Relaxed structures: Im-3m Na(110) on Cmc21 MoP2(010)

10 cells of Na(110) on 8 of MoP2(010), with [1-12] along [10-2]; the film is strained by +2.7% and −0.9% in the plane and −0.3% along its normal. The learned potential PET-MAD placed the film on the substrate, for up to three pairs of terminations. DFT then relaxed up to 6 Å on each side of the interface, with the rest of the substrate held and the rest of the film rigid, and the same atoms of each slab alone.

The interface (Mo48Na40P96), relaxed in r2SCAN+rVV10:
184
Lattice="3.1557 9.9801 0 -12.6227 0 0 0 0 40.32" pbc="T T F"
P -11.051 3.589 6.976
P -7.896 3.589 6.976
P -4.74 3.589 6.976
P -1.584 3.589 6.976
P -7.896 8.579 6.976
P -4.74 8.579 6.976
P -1.584 8.579 6.976
P 1.571 8.579 6.976
Mo -9.47 4.972 8.328
Mo -6.314 4.972 8.328
Mo -3.158 4.972 8.328
Mo -0.003 4.972 8.328
Mo -9.47 9.962 8.328
Mo -6.314 9.962 8.328
Mo -3.158 9.962 8.328
Mo -0.003 9.962 8.328
P -11.048 1.905 8.377
P -7.892 1.905 8.377
P -4.737 1.905 8.377
P -1.581 1.905 8.377
P -7.892 6.895 8.377
P -4.737 6.895 8.377
P -1.581 6.895 8.377
P 1.575 6.895 8.377
P -11.048 4.399 10.06
P -7.893 4.399 10.06
P -4.737 4.399 10.06
P -1.581 4.399 10.06
P -7.893 9.389 10.06
P -4.737 9.389 10.06
P -1.581 9.389 10.06
P 1.574 9.389 10.06
Mo -9.472 2.489 10.292
Mo -6.316 2.489 10.292
Mo -3.16 2.489 10.292
Mo -0.005 2.489 10.292
Mo -9.472 7.479 10.292
Mo -6.316 7.479 10.292
Mo -3.16 7.479 10.292
Mo -0.005 7.479 10.292
P -11.051 1.008 11.497
P -7.896 1.008 11.497
P -4.74 1.008 11.497
P -1.584 1.008 11.497
P -7.896 5.998 11.497
P -4.74 5.998 11.497
P -1.584 5.998 11.497
P 1.571 5.998 11.497
P -9.467 3.476 12.589
P -6.311 3.476 12.589
P -3.156 3.476 12.589
P 0 3.476 12.589
P -9.467 8.466 12.589
P -6.311 8.466 12.589
P -3.156 8.466 12.589
P 0 8.466 12.589
Mo -11.045 0 13.788
Mo -7.889 0 13.788
Mo -4.733 0 13.788
Mo -1.578 0 13.788
Mo -7.889 4.99 13.788
Mo -4.734 4.99 13.788
Mo -1.578 4.99 13.788
Mo 1.578 4.99 13.788
P -9.467 1.903 14.058
P -6.311 1.903 14.058
P -3.156 1.903 14.058
P 0 1.903 14.058
P -9.467 6.893 14.058
P -6.311 6.893 14.058
P -3.156 6.893 14.058
P 0 6.893 14.058
P -9.467 4.398 15.607
P -6.311 4.398 15.607
P -3.156 4.398 15.607
P 0 4.398 15.607
P -9.467 9.388 15.607
P -6.311 9.388 15.607
P -3.156 9.388 15.607
P 0 9.388 15.607
Mo -11.045 2.495 15.877
Mo -7.889 2.495 15.877
Mo -4.734 2.495 15.877
Mo -1.578 2.495 15.877
Mo -7.889 7.485 15.877
Mo -4.733 7.485 15.877
Mo -1.578 7.485 15.877
Mo 1.578 7.485 15.877
P -9.467 0.981 17.075
P -6.311 0.981 17.075
P -3.156 0.981 17.075
P 0 0.981 17.075
P -9.467 5.971 17.075
P -6.311 5.971 17.075
P -3.156 5.971 17.075
P 0 5.971 17.075
P -11.046 3.52 18.163
P -7.889 3.518 18.161
P -4.733 3.513 18.165
P -1.583 3.514 18.167
P -7.889 8.504 18.165
P -4.736 8.505 18.17
P -1.581 8.507 18.163
P 1.577 8.507 18.158
Mo -9.468 0.018 19.408
Mo -6.31 0.014 19.408
Mo -3.155 0.016 19.402
Mo 0.001 0.016 19.395
Mo -9.464 5.008 19.402
Mo -6.308 5.006 19.402
Mo -3.158 5.006 19.406
Mo -0.001 5.007 19.404
P -11.053 1.919 19.585
P -7.894 1.913 19.582
P -4.717 1.915 19.596
P -1.584 1.919 19.598
P -7.878 6.91 19.599
P -4.74 6.913 19.605
P -1.593 6.904 19.585
P 1.588 6.903 19.58
Mo -9.478 2.522 21.337
Mo -6.308 2.506 21.331
Mo -0.004 2.521 21.337
P -7.877 4.422 21.266
P -4.747 4.427 21.266
P -11.041 4.459 21.289
P -1.572 4.452 21.274
Mo -9.463 7.497 21.348
Mo 0.003 7.497 21.322
P -7.907 9.441 21.27
P -4.723 9.449 21.286
P -1.565 9.418 21.286
P 1.576 9.409 21.255
Mo -3.148 2.506 21.374
Mo -6.316 7.51 21.363
Mo -3.162 7.508 21.357
P -1.539 1.121 22.674
P -11.06 1.194 22.688
P -7.905 1.221 22.698
P -4.739 1.165 22.71
P -7.895 6.133 22.677
P -4.741 6.138 22.68
P -1.567 6.188 22.694
P 1.572 6.2 22.734
Na -6.051 3.783 24.147
Na -9.417 4.244 24.138
Na -0.115 4.216 24.133
Na -0.052 8.78 24.123
Na -9.353 9.178 24.17
Na -3.317 9.314 24.168
Na -2.983 2.124 24.825
Na -6.425 7.187 24.809
Na -9.509 0.837 24.981
Na -3.14 5.873 24.99
Na -9.816 6.227 27.152
Na -5.147 1.082 27.421
Na -1.629 0.084 27.542
Na 0.67 3.038 27.457
Na -0.73 7.125 27.485
Na -6.21 5.131 27.641
Na -4.214 8.224 27.628
Na -8.422 2.399 27.703
Na -7.654 9.109 27.733
Na -2.813 4.004 27.798
Na -7.942 0.14 30.556
Na -11.413 1.138 30.556
Na -2.261 2.136 30.556
Na -5.733 3.134 30.556
Na -9.204 4.132 30.556
Na -0.053 5.131 30.556
Na -3.524 6.129 30.556
Na -6.995 7.127 30.556
Na 2.156 8.125 30.556
Na -1.315 9.123 30.556
Na -1.63 0.144 33.503
Na -5.101 1.142 33.503
Na -8.573 2.14 33.503
Na 0.579 3.139 33.503
Na -2.892 4.136 33.503
Na -6.364 5.135 33.503
Na -9.835 6.133 33.503
Na -0.683 7.13 33.503
Na -4.155 8.129 33.503
Na -7.626 9.127 33.503

The strained slab of Im-3m Na(110) alone (Na40), relaxed in r2SCAN+rVV10:
40
Lattice="3.1557 9.9801 0 -12.6227 0 0 0 0 22.4" pbc="T T F"
Na -7.939 0.153 6.825
Na -11.414 1.152 6.799
Na -2.26 2.136 6.801
Na -5.739 3.13 6.825
Na -9.199 4.15 6.822
Na -0.056 5.131 6.816
Na -3.528 6.129 6.82
Na -6.995 7.147 6.808
Na 2.157 8.127 6.811
Na -1.32 9.118 6.809
Na -1.644 0.145 9.702
Na -5.103 1.133 9.715
Na -8.565 2.156 9.712
Na 0.579 3.134 9.709
Na -2.907 4.117 9.707
Na -6.376 5.151 9.707
Na -9.849 6.147 9.716
Na -0.697 7.123 9.709
Na -4.158 8.128 9.714
Na -7.624 9.145 9.706
Na -7.962 0.146 12.654
Na -11.434 1.144 12.654
Na -2.282 2.142 12.654
Na -5.753 3.14 12.654
Na -9.225 4.138 12.654
Na -0.073 5.136 12.654
Na -3.544 6.134 12.654
Na -7.015 7.132 12.654
Na 2.136 8.13 12.654
Na -1.335 9.128 12.654
Na -1.651 0.15 15.601
Na -5.122 1.148 15.601
Na -8.593 2.146 15.601
Na 0.558 3.144 15.601
Na -2.913 4.142 15.601
Na -6.384 5.14 15.601
Na -9.855 6.138 15.601
Na -0.704 7.136 15.601
Na -4.175 8.134 15.601
Na -7.646 9.132 15.601
